Relaxed surfaces of ZnSnO2 (Pca21)

Miller indices refer to the conventional cell with roughly a = 5.6 Å, b = 9.0 Å, c = 5.2 Å. A slab's termination, or an adsorbate's site, needn't be the most stable one. Unless it was free, the lattice is the bulk crystal's, which may come from another functional.

A (010) slab (16 O, 8 Sn and 8 Zn atoms), relaxed in r2SCAN:
32
Lattice="5.1995 0 0 0 5.6094 0 0 0 28.8603" pbc="T T F"
Sn 0.093 0.234 7.134
Sn 2.692 2.571 7.134
O 3.374 0.701 7.777
O 0.774 2.104 7.777
O 3.209 3.349 9.071
O 0.609 5.065 9.071
Zn 5.196 3.176 9.199
Zn 2.596 5.238 9.199
Zn 5.195 0.37 10.72
Zn 2.596 2.435 10.72
O 3.21 0.547 10.847
O 0.61 2.257 10.847
O 3.381 3.517 12.133
O 0.781 4.897 12.133
Sn 0.089 3.036 12.785
Sn 2.689 5.378 12.785
Sn 0.089 0.232 16.075
Sn 2.689 2.573 16.075
O 3.381 0.713 16.727
O 0.781 2.092 16.727
O 3.21 3.352 18.014
O 0.61 5.062 18.014
Zn 5.195 3.174 18.14
Zn 2.596 5.24 18.14
Zn 5.196 0.371 19.662
Zn 2.596 2.433 19.662
O 3.209 0.545 19.789
O 0.609 2.26 19.789
O 3.374 3.505 21.084
O 0.774 4.909 21.084
Sn 0.093 3.038 21.726
Sn 2.692 5.376 21.726
